Relaxed structures: amorphous In73Sn14Ga13 oxide

A learned potential made each cell by melting and quenching, and DFT then relaxed it at 0 K.

A cell of the glass, with its volume free (Ga5In29O63Sn6), relaxed in r2SCAN+rVV10:
103
Lattice="11.0598 0 0 0 11.0598 0 0 0 11.0598" pbc="T T T"
O 2.51 10.705 0.026
O 10.223 10.736 0.034
In 4.695 10.825 0.02
Ga 6.857 8.431 0.104
O 10.681 2.898 0.153
In 8.32 0.616 0.344
O 5.256 4.176 0.429
In 10.368 4.882 0.745
O 3.892 7.111 0.719
O 6.665 10.288 0.784
In 10.301 8.697 0.857
In 1.868 6.779 1.242
Ga 2.278 3.051 1.5
O 1.177 8.753 1.533
O 1.342 4.655 1.716
O 7.357 5.163 1.681
O 10.2 6.673 1.79
O 4.143 0.576 1.861
O 6.571 7.951 1.981
Sn 2.334 10.426 2.02
O 1.451 1.42 2.068
Ga 5.742 4.286 2.194
O 8.457 0.528 2.405
O 3.772 3.248 2.564
O 9.642 4.071 2.647
O 9.109 8.952 2.573
O 6.428 2.597 2.652
In 8.319 6.728 2.669
In 4.575 7.339 2.713
In 7.143 9.856 2.862
O 3.687 9.293 2.996
In 8.499 2.464 3.14
O 2.512 6.785 3.285
Sn 4.807 1.629 3.436
O 4.973 5.405 3.494
In 0.287 4.677 3.603
O 1.114 10.342 3.657
In 10.005 10.347 3.923
O 5.836 11.031 4.14
O 10.266 1.373 4.174
In 1.395 1.391 4.341
Ga 3.539 4.288 4.287
O 1.795 3.504 4.391
In 1.332 8.086 4.478
O 5.345 8.139 4.646
O 3.376 0.618 4.685
O 0.148 6.357 4.718
O 8.118 6.547 4.697
O 8.05 9.775 4.829
O 4.726 2.933 4.948
Sn 4.216 9.812 4.918
O 7.925 2.331 5.169
O 10.708 9.001 5.42
O 10.095 3.978 5.544
In 7.15 0.33 5.846
In 4.949 6.601 5.922
In 8.928 8.066 5.891
O 2.748 8.846 5.892
In 8.228 4.831 5.965
O 3.546 5.11 6.004
Sn 9.755 2.025 6.093
O 0.647 1.62 6.291
O 6.343 5.152 6.454
In 0.237 5.404 6.559
O 9.069 0.285 6.81
O 5.439 10.124 6.784
In 5.013 3.651 6.871
O 6.075 1.621 7.139
O 9.396 6.258 7.178
O 1.34 6.892 7.342
O 8.694 2.944 7.736
O 5.07 7.444 7.811
O 7.987 8.608 7.773
In 4.337 0.558 7.859
In 1.761 8.932 7.864
In 1.587 2.024 8.016
O 3.549 2.58 7.968
Ga 6.191 8.871 8.03
O 2.415 10.982 8.058
O 0.674 4.093 8.253
O 10.785 8.843 8.657
In 9.726 10.581 8.671
Sn 7.101 2.011 8.848
O 6.077 3.759 8.88
O 10.964 1.303 9.021
In 9.322 7.222 9.031
In 1.765 5.887 9.083
O 7.868 0.196 9.344
In 9.976 3.318 9.33
O 3.699 5.268 9.336
O 2.682 7.913 9.44
O 5.212 1.233 9.722
Sn 4.464 7.11 9.793
O 5.468 9.149 9.821
In 4.215 3.295 9.971
O 9.084 5.231 10.003
O 6.415 6.789 10.265
O 7.982 2.608 10.585
In 7.078 4.791 10.636
O 2.406 2.623 10.748
O 0.548 6.314 10.668
O 8.658 8.327 10.672
In 0.787 1.084 10.993

A cell of the glass, with its volume free (Ga5In29O63Sn6), relaxed in r2SCAN+rVV10:
103
Lattice="10.9699 0 0 0 10.9699 0 0 0 10.9699" pbc="T T T"
O 1.648 6.764 0.041
Ga 9.066 10.744 0.002
O 7.944 1.201 0.106
Sn 6.196 0.147 0.324
O 10.038 5.464 0.275
In 0.477 1.901 0.377
O 10.816 10.822 0.374
O 4.228 3.722 0.515
O 7.199 4.492 0.527
O 7.82 9.479 0.541
O 1.22 3.932 0.731
In 10.903 7.611 0.814
In 2.491 10.406 0.861
In 5.084 7.792 1.048
O 9.598 2.883 1.17
In 2.929 5.319 1.254
O 5.573 9.741 1.79
O 6.298 1.463 1.97
Ga 8.205 1.765 2.01
Sn 10.598 4.476 2.005
O 1.407 9.01 2.02
O 3.638 0.677 2.104
Ga 7.227 5.406 2.14
O 9.728 8.359 2.337
O 0.781 1.293 2.407
In 4.719 2.786 2.388
O 8.788 0.025 2.463
O 3.777 6.884 2.509
O 6.697 7.168 2.482
In 10.771 10.361 2.53
O 0.595 6.212 2.642
In 7.706 9.096 2.676
O 3.217 4.199 3.035
O 8.895 5.21 3.038
O 5.945 4.472 3.106
Sn 4.69 10.628 3.46
In 2.161 7.814 3.641
O 8.324 2.29 3.88
O 0.058 3.758 3.888
In 9.853 6.941 3.92
In 4.861 5.828 4.23
O 6.56 10.207 4.167
O 4.985 1.516 4.319
O 3.528 9.303 4.391
In 0.43 1.674 4.458
O 0.27 10.604 4.539
In 2.082 4.319 4.687
O 8.645 8.492 4.725
In 9.081 3.864 5.025
In 7.079 1.118 5.063
O 0.507 7.643 5.148
O 3.077 6.625 5.197
O 2.091 2.319 5.428
O 5.943 7.088 5.596
O 4.058 4.255 5.836
O 9.418 5.843 5.807
In 10.219 9.489 5.856
O 7.255 4.149 6.028
In 7.103 9.074 6.009
In 4.031 2.15 6.087
O 10.274 2.482 6.317
In 4.038 8.262 6.34
O 8.439 10.893 6.28
O 1.163 4.754 6.468
O 5.315 9.896 6.503
In 7.417 6.096 6.832
O 5.97 1.54 6.877
Sn 0.106 6.414 6.9
O 10.141 8.058 7.427
O 0.087 10.532 7.532
In 3.292 5.183 7.563
Ga 0.429 3.324 7.679
In 6.659 3.241 7.831
O 7.474 7.955 7.759
In 9.432 1.017 7.874
O 3.351 1.344 7.919
O 4.175 6.994 8.064
O 3.177 9.478 8.061
O 1.571 6.646 8.319
In 4.968 10.87 8.275
O 10.355 4.807 8.412
In 1.763 0.121 8.586
O 4.829 3.965 8.648
O 7.323 5.129 8.732
O 8.354 2.561 8.766
O 2.072 3.865 8.805
Ga 10.551 9.094 8.912
O 0.168 1.923 8.977
O 9.006 10.24 9.149
Sn 2.866 7.892 9.474
O 6.212 9.881 9.607
Sn 7.668 8.452 9.69
In 3.581 2.605 9.806
O 1.224 9.216 9.783
In 0.811 5.222 9.908
O 5.109 1.196 10.013
In 8.752 4.183 10.067
O 9.648 7.914 10.104
In 5.701 5.245 10.161
O 2.244 1.037 10.505
O 6.546 7.145 10.632
O 4.018 6.337 10.674
O 3.733 9.04 10.899

A cell of the glass, with its volume free (Ga6In28O61Sn5), relaxed in r2SCAN+rVV10:
100
Lattice="10.8985 0 0 0 10.8985 0 0 0 10.8985" pbc="T T T"
O 9.671 5.536 0.005
O 3.686 2.352 0.116
In 5.31 6.568 0.204
O 9.897 10.448 0.236
O 1.599 5.081 0.497
In 5.325 0.825 0.562
In 2.682 9.473 0.592
O 6.809 10.1 0.589
O 0.48 2.46 0.705
O 7.182 4.416 0.756
O 3.785 7.724 1.017
O 1.178 7.838 1.122
O 4.172 5.048 1.225
O 8.689 1.837 1.308
Sn 8.279 6.067 1.349
O 3.92 10.749 1.68
In 10.535 0.905 1.841
O 5.859 2.239 2.008
O 6.473 6.993 2.028
In 2.492 6.458 2.109
In 1.286 3.602 2.154
Ga 4.709 3.613 2.239
O 9.038 7.704 2.225
In 7.539 9.185 2.313
O 1.234 10.419 2.272
Sn 7.654 3.114 2.386
In 10.796 8.786 2.462
O 8.944 4.718 2.733
O 3.115 3.145 3.041
O 9.4 10.349 3.013
In 2.896 10.881 3.419
O 0.082 2.437 3.466
O 5.963 4.494 3.473
O 1.218 5.184 3.527
Ga 5.725 6.383 3.655
O 3.843 6.335 3.817
O 6.687 10.299 3.754
O 0.96 7.912 4.053
O 7.749 2.246 4.201
O 3.826 9.303 4.319
In 10.084 5.063 4.445
In 8.431 0.321 4.686
In 3.222 4.41 4.759
O 6.634 7.509 4.813
O 1.925 0.743 5.115
Ga 0.567 2.355 5.22
O 4.553 2.685 5.223
In 2.817 7.746 5.257
In 5.682 9.418 5.356
In 6.432 3.474 5.465
O 8.261 4.505 5.547
Ga 10.808 8.071 5.582
O 9.698 6.676 5.697
O 9.754 9.583 5.791
O 10.077 1.402 6.069
O 2.121 3.068 6.114
O 10.781 3.986 6.139
O 2.714 5.804 6.232
In 7.625 6.373 6.344
Sn 3.433 1.531 6.424
O 5.711 5.352 6.36
O 7.328 10.528 6.371
O 1.374 8.663 6.613
In 0.554 10.669 6.649
O 4.354 8.11 6.744
O 4.694 10.844 6.709
In 9.073 3.197 7.127
O 7.044 2.633 7.363
Ga 8.658 9.719 7.428
In 1.48 4.652 7.479
O 2.241 0.378 7.755
In 4.537 6.237 7.803
O 8.113 7.93 7.875
In 6.018 0.941 8.085
O 4.154 2.254 8.181
O 8.117 5.16 8.246
In 3.542 9.37 8.208
O 10.193 10.475 8.305
O 0.022 5.511 8.718
O 2.767 5.803 8.918
O 7.578 10.511 8.868
O 1.662 3.161 9.098
O 9.184 2.741 9.248
Sn 9.142 6.598 9.19
O 5.038 7.854 9.303
Sn 2.747 1.384 9.509
In 7.021 3.816 9.522
O 5.279 5.022 9.527
O 2.029 8.741 9.518
O 4.374 10.774 9.627
O 10.4 8.028 9.705
In 6.734 8.895 9.775
Ga 0.18 9.817 9.801
O 6.573 1.82 10.019
In 1.24 6.842 10.065
In 10.758 3.817 10.201
In 8.52 0.901 10.314
In 3.343 4.259 10.256
O 1.526 0.142 10.468
O 7.551 7.09 10.519

A cell of the glass, with its volume free (Ga5In29O61Sn5), relaxed in r2SCAN+rVV10:
100
Lattice="10.9242 0 0 0 10.9242 0 0 0 10.9242" pbc="T T T"
Sn 3.366 8.685 0.104
O 6.709 3.225 0.282
O 1.398 8.215 0.324
In 2.168 0.499 0.413
In 10.335 9.041 0.371
Sn 10.016 5.005 0.493
Ga 6.66 9.747 0.643
In 4.911 5.933 0.661
O 3.709 4.228 0.845
Sn 7.939 1.716 0.909
O 1.601 2.396 1.211
In 4.923 2.474 1.184
O 0.515 10.65 1.296
O 8.377 5.451 1.462
O 3.696 10.231 1.467
O 9.511 2.99 1.583
O 3.834 7.476 1.638
O 8.923 0.299 1.895
O 6.308 1.257 2.156
In 1.926 4.171 2.293
O 9.466 8.311 2.289
O 6.548 9.093 2.336
In 10.845 1.431 2.365
O 0.076 5.27 2.365
O 5.903 5.882 2.441
In 7.571 7.14 2.422
In 8.911 4.296 3.242
Ga 3.012 7.179 3.249
O 4.213 2.644 3.273
In 4.603 9.857 3.297
O 3.144 5.373 3.518
O 1.467 8.159 3.48
In 8.748 9.894 3.577
O 1.239 2.685 3.737
In 10.641 6.949 3.776
In 5.115 4.606 3.917
O 7.077 3.633 3.967
O 8.641 6.279 4.046
O 2.623 0.03 4.053
O 10.569 0.205 4.159
In 6.174 1.695 4.16
Ga 2.829 1.855 4.321
O 4.035 8.169 4.463
Sn 1.084 9.788 4.652
O 7.857 0.587 4.757
O 9.668 3.145 4.824
O 7.405 8.738 4.883
O 5.238 10.913 4.953
O 0.791 5.656 5.143
O 10.308 8.619 5.119
O 5.859 5.928 5.32
O 5.488 2.983 5.738
In 0.658 3.538 5.66
In 9.481 1.28 5.856
O 2.77 2.856 5.884
In 7.684 6.983 5.907
Ga 4.609 7.185 5.885
In 7.418 3.885 6.163
In 6.83 10.229 6.204
O 8.799 5.371 6.536
O 1.275 9.755 6.644
Ga 1.479 5.992 6.796
O 3.287 6.296 6.843
O 0.306 1.697 6.922
O 8.909 10.533 7.049
Sn 4.279 2.604 7.278
O 5.694 7.579 7.327
In 10.317 8.932 7.319
O 8.529 2.561 7.415
O 3.584 0.769 7.635
O 0.547 4.503 7.66
O 8.552 7.731 7.828
O 6.358 4.571 7.876
O 0.554 7.159 7.925
In 1.622 0.271 8.088
O 6.542 10.076 8.238
In 9.641 5.921 8.321
O 5.817 1.894 8.399
In 4.744 5.799 8.425
In 10.391 2.708 8.647
O 3.575 3.997 8.564
In 6.812 8.067 9.089
In 8.461 10.75 9.137
In 7.257 3.211 9.169
O 10.503 9.927 9.246
In 4.907 0.185 9.274
O 1.162 1.758 9.519
O 9.256 4.278 9.621
O 2.839 10.146 9.693
In 1.324 6.686 9.887
O 3.428 6.837 9.895
O 8.907 1.686 9.965
O 6.155 6.294 9.998
In 2.464 3.296 10.185
O 10.13 6.767 10.346
O 5.3 9.064 10.419
O 3.849 1.618 10.592
O 8.137 9.039 10.584
O 6.737 0.424 10.678
O 1.043 4.765 10.74

A cell of the glass, with its volume free (Ga5In29O63Sn6), relaxed in r2SCAN+rVV10:
103
Lattice="11.0479 0 0 0 11.0479 0 0 0 11.0479" pbc="T T T"
In 8.576 3.956 0.014
In 5.088 10.36 0.13
O 2.349 7.012 0.161
O 1.45 9.464 0.159
O 6.414 3.629 0.29
In 7.724 8.167 0.327
In 4.577 2.49 0.67
In 1.514 0.401 0.808
O 2.505 2.23 0.829
O 9.698 8.193 1.032
O 6.771 9.782 1.256
O 10.396 10.74 1.295
O 3.927 4.621 1.45
Ga 9.652 1.386 1.538
O 6.647 7.049 1.645
In 5.972 5.142 1.706
In 2.473 8.295 1.745
In 1.416 3.621 1.823
O 4.028 9.656 1.835
In 10.201 6.172 1.851
O 8.942 4.508 2.03
O 5.226 1.075 2.104
O 1.082 5.571 2.331
O 11.046 2.223 2.487
O 8.259 1.776 2.658
O 1.918 0.272 2.828
In 5.551 8.405 2.842
O 3.793 7.188 2.986
In 10.031 9.299 2.957
In 6.968 0.204 3.097
O 0.973 8.585 3.097
In 3.81 0.373 3.6
O 6.536 4.632 3.584
In 2.876 5.503 3.606
O 9.699 7.223 3.613
O 8.015 9.44 3.563
O 2.507 3.494 3.74
Ga 0.65 1.177 3.933
In 8.492 3.605 3.858
O 5.375 10.115 4.256
O 10.488 10.853 4.338
Ga 1.574 8.465 4.819
O 10.255 4.682 4.873
O 5.868 7.581 4.861
O 4.733 1.868 5.046
O 7.594 0.653 5.14
O 1.7 6.594 5.115
O 1.99 1.306 5.221
O 2.887 9.66 5.191
O 10.265 2.223 5.324
Sn 10.368 6.576 5.378
In 7.7 8.578 5.405
In 6.238 5.483 5.463
Sn 3.148 2.94 5.649
O 4.141 4.839 5.604
O 7.636 3.783 5.804
O 0.04 8.367 5.892
Sn 9.45 0.471 5.97
Sn 4.703 9.185 6.026
O 8.441 6.756 6.092
In 6.561 2.055 6.211
O 1.721 4.144 6.493
Sn 10.82 3.711 6.576
O 8.967 9.628 6.746
In 2.819 5.987 6.811
In 2.195 0.137 6.974
O 6.415 8.992 7.118
O 0.024 0.279 7.247
O 3.992 7.671 7.151
O 4.334 10.815 7.187
O 10.451 5.671 7.457
O 6.231 5.788 7.583
O 8.466 1.1 7.692
O 2.981 1.993 7.66
In 10.813 9.235 7.813
O 1.827 9.408 7.92
O 5.712 2.422 8.013
In 8.335 6.097 8.101
In 7.728 10.152 8.422
O 10.996 3.137 8.463
Ga 4.846 0.883 8.597
In 5.52 7.55 8.67
O 2.343 6.141 8.806
In 10.103 1.278 9.087
In 5.916 4.193 9.119
O 8.01 4.345 9.103
O 7.635 7.862 9.311
In 2.054 2.622 9.46
In 0.302 5.741 9.48
O 0.068 7.904 9.451
In 2.416 8.348 9.53
O 9.627 10.164 9.542
O 6.283 11.012 9.512
O 3.942 3.632 9.824
O 0.943 0.949 9.936
O 4.414 8.795 9.923
O 5.176 6 10.131
O 4.007 0.908 10.278
O 1.442 4.357 10.655
Sn 3.304 5.382 10.651
O 9.784 5.695 10.827
Ga 10.648 9.249 10.842
O 9.392 2.083 10.919
